Relaxed structures: CaRu2C2

Films of CaRu2C2 with (100) faces were cut to different thicknesses. Each has the bulk's composition, and bare surfaces. Indices refer to the conventional cell of the ordered crystal (I4/mmm). The in-plane lattice was held at the bulk's, and all atoms relaxed.

CaRu2C2 (I4/mmm), relaxed in r2SCAN+SOC:
{"group": "I4/mmm", "cell": {"a": 3.787, "c": 9.93}, "sites": [["C", "4e", 0, 0, 0.3292], ["Ca", "2a", 0, 0, 0], ["Ru", "4d", 0, 0.5, 0.25]]}

The (100) surface of CaRu2C2 (I4/mmm), 3.8 Å film, relaxed in r2SCAN:
10
Lattice="3.7892 0 0 0 9.9191 0 0 0 14.8839" pbc="T T F"
C 1.895 2.144 6.386
C 1.895 7.775 6.386
Ru 0 2.539 6.566
Ru 0 7.38 6.566
Ca 1.895 4.96 6.918
Ca 0 0 7.966
Ru 1.895 2.421 8.318
Ru 1.895 7.498 8.318
C 0 2.816 8.498
C 0 7.103 8.498

The (100) surface of CaRu2C2 (I4/mmm), 3.8 Å film, relaxed in PBEsol:
10
Lattice="3.768 0 0 0 9.7994 0 0 0 14.8839" pbc="T T F"
C 1.884 2.101 6.391
C 1.884 7.699 6.391
Ru 0 2.509 6.565
Ru 0 7.29 6.565
Ca 1.884 4.9 6.909
Ca 0 0 7.975
Ru 1.884 2.39 8.319
Ru 1.884 7.409 8.319
C 0 2.799 8.493
C 0 7.001 8.493

The (100) surface of CaRu2C2 (I4/mmm), 3.8 Å film, relaxed in r2SCAN+SOC:
10
Lattice="3.7871 0 0 0 9.93 0 0 0 14.8839" pbc="T T F"
C 1.894 2.167 6.378
C 1.894 7.763 6.378
Ru 0 2.552 6.566
Ru 0 7.378 6.566
Ca 1.894 4.965 6.937
Ca 0 0 7.947
Ru 1.894 2.413 8.318
Ru 1.894 7.517 8.318
C 0 2.798 8.506
C 0 7.132 8.506

The (100) surface of CaRu2C2 (I4/mmm), 5.7 Å film, relaxed in r2SCAN:
15
Lattice="3.7892 0 0 0 9.9191 0 0 0 16.7678" pbc="T T F"
C 1.895 2.269 6.241
C 1.895 7.65 6.241
Ca 1.895 4.96 6.26
Ru 0 2.538 6.529
Ru 0 7.381 6.529
Ca 0 0 8.384
Ru 1.895 2.582 8.384
C 0 3.072 8.384
C 0 6.847 8.384
Ru 1.895 7.337 8.384
Ru 0 2.538 10.239
Ru 0 7.381 10.239
C 1.895 2.269 10.526
Ca 1.895 4.96 10.508
C 1.895 7.65 10.526

The (100) surface of CaRu2C2 (I4/mmm), 5.7 Å film, relaxed in PBEsol:
15
Lattice="3.768 0 0 0 9.7994 0 0 0 16.7678" pbc="T T F"
C 1.884 2.21 6.267
Ca 1.884 4.9 6.279
C 1.884 7.589 6.267
Ru 0 2.503 6.542
Ru 0 7.296 6.542
Ca 0 0 8.384
Ru 1.884 2.571 8.384
C 0 3.086 8.384
C 0 6.714 8.384
Ru 1.884 7.229 8.384
Ru 0 2.503 10.225
Ru 0 7.296 10.225
C 1.884 2.21 10.501
Ca 1.884 4.9 10.489
C 1.884 7.589 10.501

The (100) surface of CaRu2C2 (I4/mmm), 5.7 Å film, relaxed in r2SCAN+SOC:
15
Lattice="3.7871 0 0 0 9.93 0 0 0 16.7678" pbc="T T F"
C 1.894 2.28 6.237
C 1.894 7.65 6.237
Ca 1.894 4.965 6.258
Ru 0 2.544 6.527
Ru 0 7.387 6.527
Ca 0 0 8.384
Ru 1.894 2.579 8.384
C 0 3.068 8.384
C 0 6.862 8.384
Ru 1.894 7.351 8.384
Ru 0 2.544 10.241
Ru 0 7.387 10.241
C 1.894 2.28 10.531
Ca 1.894 4.965 10.509
C 1.894 7.65 10.531

The (100) surface of CaRu2C2 (I4/mmm), 7.5 Å film, relaxed in r2SCAN:
20
Lattice="3.7892 0 0 0 9.9191 0 0 0 18.6517" pbc="T T F"
C 1.895 2.382 6.119
Ca 1.895 4.96 6.132
C 1.895 7.538 6.119
Ru 0 2.557 6.477
Ru 0 7.362 6.477
Ca 0 0 8.056
C 0 2.999 8.326
C 0 6.92 8.326
Ru 1.895 2.581 8.37
Ru 1.895 7.339 8.37
C 1.895 1.961 10.326
Ru 0 2.379 10.281
Ru 0 7.54 10.281
C 1.895 7.958 10.326
Ca 1.895 4.96 10.596
Ru 1.895 2.402 12.174
Ru 1.895 7.517 12.174
Ca 0 0 12.52
C 0 2.578 12.533
C 0 7.341 12.533

The (100) surface of CaRu2C2 (I4/mmm), 7.5 Å film, relaxed in PBEsol:
20
Lattice="3.768 0 0 0 9.7994 0 0 0 18.6517" pbc="T T F"
C 1.884 2.319 6.175
Ca 1.884 4.9 6.159
C 1.884 7.48 6.175
Ru 0 2.536 6.517
Ru 0 7.264 6.517
Ca 0 0 8.061
Ru 1.884 2.592 8.382
C 0 3.049 8.357
C 0 6.75 8.357
Ru 1.884 7.207 8.382
C 1.884 1.851 10.294
Ru 0 2.308 10.27
Ru 0 7.492 10.27
C 1.884 7.949 10.294
Ca 1.884 4.9 10.59
Ru 1.884 2.364 12.134
Ru 1.884 7.436 12.134
Ca 0 0 12.493
C 0 2.58 12.476
C 0 7.219 12.476

The (100) surface of CaRu2C2 (I4/mmm), 7.5 Å film, relaxed in r2SCAN+SOC:
20
Lattice="3.7871 0 0 0 9.93 0 0 0 18.6517" pbc="T T F"
C 1.894 2.385 6.116
Ca 1.894 4.965 6.13
C 1.894 7.545 6.116
Ru 0 2.563 6.477
Ru 0 7.367 6.477
Ca 0 0 8.052
C 0 3.006 8.326
C 0 6.924 8.326
Ru 1.894 2.583 8.37
Ru 1.894 7.347 8.37
C 1.894 1.959 10.325
Ru 0 2.382 10.282
Ru 0 7.548 10.282
C 1.894 7.971 10.325
Ca 1.894 4.965 10.6
Ru 1.894 2.402 12.174
Ru 1.894 7.528 12.174
Ca 0 0 12.522
C 0 2.58 12.535
C 0 7.35 12.535
